Relaxed structures: Pm-3m YMg(100) on P-4m2 InGaP2(100) [zincblende (110)]

3 cells of YMg(100) on 2 of InGaP2(100), with [010] along [010]; the film is strained by +4.8% and +0.1% in the plane and −2.8% along its normal. The learned potential PET-MAD placed the film on the substrate, for up to three pairs of terminations. DFT then relaxed up to 6 Å on each side of the interface, with the rest of the substrate held and the rest of the film rigid, and the same atoms of each slab alone.

The interface (12 Ga, 12 In, 12 Mg, 24 P and 12 Y atoms), relaxed in r2SCAN+rVV10:
72
Lattice="3.9847 0 0 0 11.4185 0 0 0 50.4" pbc="T T F"
P 1.987 3.951 6.734
P 1.987 9.66 6.734
In 3.978 5.305 7.301
In 3.978 11.014 7.301
Ga 1.994 2.845 8.844
Ga 1.994 8.554 8.844
P 0.001 1.534 8.873
P 0.001 7.243 8.873
P 1.992 4.134 10.873
In 0.001 5.697 10.906
P 1.992 9.843 10.873
In 0.001 11.406 10.906
P 0 1.548 12.874
Ga 1.992 2.855 12.874
P 0 7.257 12.874
Ga 1.992 8.564 12.874
In 0 0 14.867
P 1.992 4.161 14.867
In 0 5.709 14.867
P 1.992 9.87 14.867
P 0 1.548 16.859
Ga 1.992 2.855 16.859
P 0 7.257 16.859
Ga 1.992 8.564 16.859
In 0 0 18.851
P 1.992 4.161 18.851
In 0 5.709 18.851
P 1.992 9.87 18.851
P 0 1.548 20.844
Ga 1.992 2.855 20.844
P 0 7.257 20.844
Ga 1.992 8.564 20.844
In 0 0 22.836
P 1.992 4.161 22.836
In 0 5.709 22.836
P 1.992 9.87 22.836
Ga 1.99 2.845 24.787
Ga 1.99 8.544 24.802
P 3.983 1.542 24.851
P 3.982 7.241 24.876
P 1.988 4.262 26.705
P 1.989 9.736 26.807
In 3.981 11.27 26.761
In 3.979 5.822 27
P 3.978 1.505 28.725
Ga 1.988 3.042 28.663
Y 1.98 8.762 29.416
P 3.972 6.793 29.514
Ga 3.971 10.864 29.97
Y 1.979 5.225 30.676
Y 1.981 1.453 30.93
Mg 3.97 7.327 32.464
Mg 3.971 10.821 32.697
Mg 3.971 3.425 32.798
Y 1.978 5.349 34.457
Y 1.977 1.466 34.557
Y 1.978 9.019 34.554
Mg 3.97 3.368 36.396
Mg 3.97 7.174 36.396
Mg 3.97 10.98 36.396
Y 1.977 1.464 38.245
Y 1.977 5.271 38.245
Y 1.977 9.077 38.245
Mg 3.97 3.367 40.059
Mg 3.97 7.173 40.059
Mg 3.97 10.979 40.059
Y 1.974 1.465 41.917
Y 1.974 5.271 41.917
Y 1.974 9.077 41.917
Mg 3.969 3.367 43.783
Mg 3.969 7.173 43.783
Mg 3.969 10.979 43.783

The strained slab of Pm-3m YMg(100) alone (12 Mg and 12 Y atoms), relaxed in r2SCAN+rVV10:
24
Lattice="3.9847 0 0 0 11.4185 0 0 0 25.92" pbc="T T F"
Y 1.973 1.44 6.471
Y 1.973 5.245 6.471
Y 1.973 9.052 6.471
Mg 3.966 3.342 8.234
Mg 3.966 7.148 8.234
Mg 3.966 10.954 8.233
Y 1.974 1.439 10.082
Y 1.974 5.245 10.082
Y 1.974 9.051 10.082
Mg 3.966 3.341 11.987
Mg 3.966 7.148 11.987
Mg 3.966 10.954 11.987
Y 1.974 1.438 13.836
Y 1.974 5.245 13.836
Y 1.974 9.051 13.836
Mg 3.967 3.341 15.649
Mg 3.967 7.147 15.649
Mg 3.967 10.953 15.649
Y 1.971 1.439 17.507
Y 1.971 5.245 17.507
Y 1.971 9.051 17.507
Mg 3.966 3.341 19.374
Mg 3.966 7.147 19.374
Mg 3.966 10.953 19.374

The interface (12 Ga, 12 In, 12 Mg, 24 P and 12 Y atoms), relaxed in r2SCAN+rVV10:
72
Lattice="3.9847 0 0 0 11.4185 0 0 0 50.4" pbc="T T F"
P 3.98 1.449 6.556
P 3.98 7.159 6.556
Ga 1.989 2.497 7.251
Ga 1.989 8.206 7.251
In 0.002 0.016 8.693
In 0.002 5.725 8.693
P 1.992 4.179 8.868
P 1.992 9.888 8.868
P 0.002 1.523 10.777
Ga 1.995 2.837 10.842
P 0.002 7.232 10.777
Ga 1.995 8.547 10.842
In 0 0 12.8
P 1.992 4.161 12.8
In 0 5.709 12.8
P 1.992 9.87 12.8
P 0 1.548 14.792
Ga 1.992 2.855 14.792
P 0 7.257 14.792
Ga 1.992 8.564 14.792
In 0 0 16.785
P 1.992 4.161 16.785
In 0 5.709 16.785
P 1.992 9.87 16.785
P 0 1.548 18.777
Ga 1.992 2.855 18.777
P 0 7.257 18.777
Ga 1.992 8.564 18.777
In 0 0 20.769
P 1.992 4.161 20.769
In 0 5.709 20.769
P 1.992 9.87 20.769
P 0 1.548 22.762
Ga 1.992 2.855 22.762
P 0 7.257 22.762
Ga 1.992 8.564 22.762
P 1.994 4.251 24.659
In 0.001 11.37 24.745
P 1.994 9.824 24.769
In 0.001 5.8 24.854
Ga 1.996 2.845 26.512
P 0.003 1.56 26.67
Ga 1.994 8.613 26.823
P 0.002 7.262 26.98
P 1.998 4.096 28.466
P 1.996 10 28.771
In 0.005 0.415 28.92
In 0.006 5.588 29.073
Y 2.001 7.695 30.604
Y 2.003 3.369 30.985
Y 1.998 11.023 31.245
Mg 0.01 5.606 32.571
Mg 0.009 9.083 32.894
Mg 0.009 1.554 32.968
Y 2.001 3.571 34.551
Y 2.002 7.258 34.639
Y 2.003 11.083 34.712
Mg 0.01 1.583 36.519
Mg 0.01 5.39 36.519
Mg 0.01 9.196 36.519
Y 2.002 3.486 38.368
Y 2.002 7.293 38.368
Y 2.002 11.099 38.368
Mg 0.01 1.583 40.181
Mg 0.01 5.389 40.181
Mg 0.01 9.195 40.181
Y 1.999 3.487 42.039
Y 1.999 7.293 42.039
Y 1.999 11.099 42.039
Mg 0.009 1.583 43.906
Mg 0.009 5.389 43.906
Mg 0.009 9.195 43.906

The interface (12 Ga, 12 In, 12 Mg, 24 P and 12 Y atoms), relaxed in r2SCAN+rVV10:
72
Lattice="3.9847 0 0 0 11.4185 0 0 0 50.4" pbc="T T F"
P 3.98 1.449 6.834
P 3.98 7.159 6.834
Ga 1.989 2.497 7.528
Ga 1.989 8.206 7.528
In 0.002 0.016 8.971
In 0.002 5.725 8.971
P 1.992 4.179 9.145
P 1.992 9.888 9.145
P 0.002 1.523 11.055
Ga 1.995 2.837 11.119
P 0.002 7.232 11.055
Ga 1.995 8.547 11.119
In 0 0 13.077
P 1.992 4.161 13.077
In 0 5.709 13.077
P 1.992 9.87 13.077
P 0 1.548 15.07
Ga 1.992 2.855 15.07
P 0 7.257 15.07
Ga 1.992 8.564 15.07
In 0 0 17.062
P 1.992 4.161 17.062
In 0 5.709 17.062
P 1.992 9.87 17.062
P 0 1.548 19.054
Ga 1.992 2.855 19.054
P 0 7.257 19.054
Ga 1.992 8.564 19.054
In 0 0 21.047
P 1.992 4.161 21.047
In 0 5.709 21.047
P 1.992 9.87 21.047
P 0 1.548 23.039
Ga 1.992 2.855 23.039
P 0 7.257 23.039
Ga 1.992 8.564 23.039
In 3.984 5.628 24.978
P 1.991 9.96 24.954
In 3.983 0.095 25.122
P 1.991 4.094 25.076
Ga 1.991 8.581 26.838
P 3.983 7.275 26.862
P 3.983 1.546 27.236
Ga 1.99 2.883 27.161
P 1.989 9.734 28.858
In 3.981 5.947 28.978
P 1.989 4.295 29.192
In 3.981 11.409 29.345
Mg 1.988 7.565 30.431
Mg 1.988 2.24 30.702
Mg 1.988 10.446 31.296
Y 3.98 4.739 31.865
Y 3.98 0.939 32.798
Y 3.98 8.353 32.86
Mg 1.988 3.02 34.249
Mg 1.988 6.326 34.37
Mg 1.988 10.367 34.538
Y 3.98 0.849 36.316
Y 3.98 4.655 36.316
Y 3.98 8.461 36.316
Mg 1.988 2.752 38.165
Mg 1.988 6.558 38.165
Mg 1.988 10.364 38.165
Y 3.977 0.852 40.006
Y 3.977 4.658 40.006
Y 3.977 8.464 40.006
Mg 1.987 2.756 41.846
Mg 1.987 6.562 41.846
Mg 1.987 10.368 41.846
Y 3.977 0.851 43.605
Y 3.977 4.657 43.605
Y 3.977 8.464 43.605

The strained slab of Pm-3m YMg(100) alone (12 Mg and 12 Y atoms), relaxed in r2SCAN+rVV10:
24
Lattice="3.9847 0 0 0 11.4185 0 0 0 25.92" pbc="T T F"
Mg 1.985 2.757 6.451
Mg 1.985 6.563 6.451
Mg 1.985 10.369 6.451
Y 3.977 0.854 8.379
Y 3.977 4.66 8.379
Y 3.977 8.466 8.379
Mg 1.985 2.757 10.259
Mg 1.985 6.563 10.259
Mg 1.985 10.369 10.259
Y 3.977 0.854 12.084
Y 3.977 4.66 12.084
Y 3.977 8.466 12.084
Mg 1.985 2.757 13.933
Mg 1.985 6.563 13.933
Mg 1.985 10.369 13.933
Y 3.974 0.857 15.774
Y 3.974 4.663 15.774
Y 3.974 8.469 15.774
Mg 1.985 2.761 17.614
Mg 1.985 6.567 17.614
Mg 1.985 10.373 17.614
Y 3.974 0.856 19.374
Y 3.974 4.662 19.374
Y 3.974 8.468 19.374
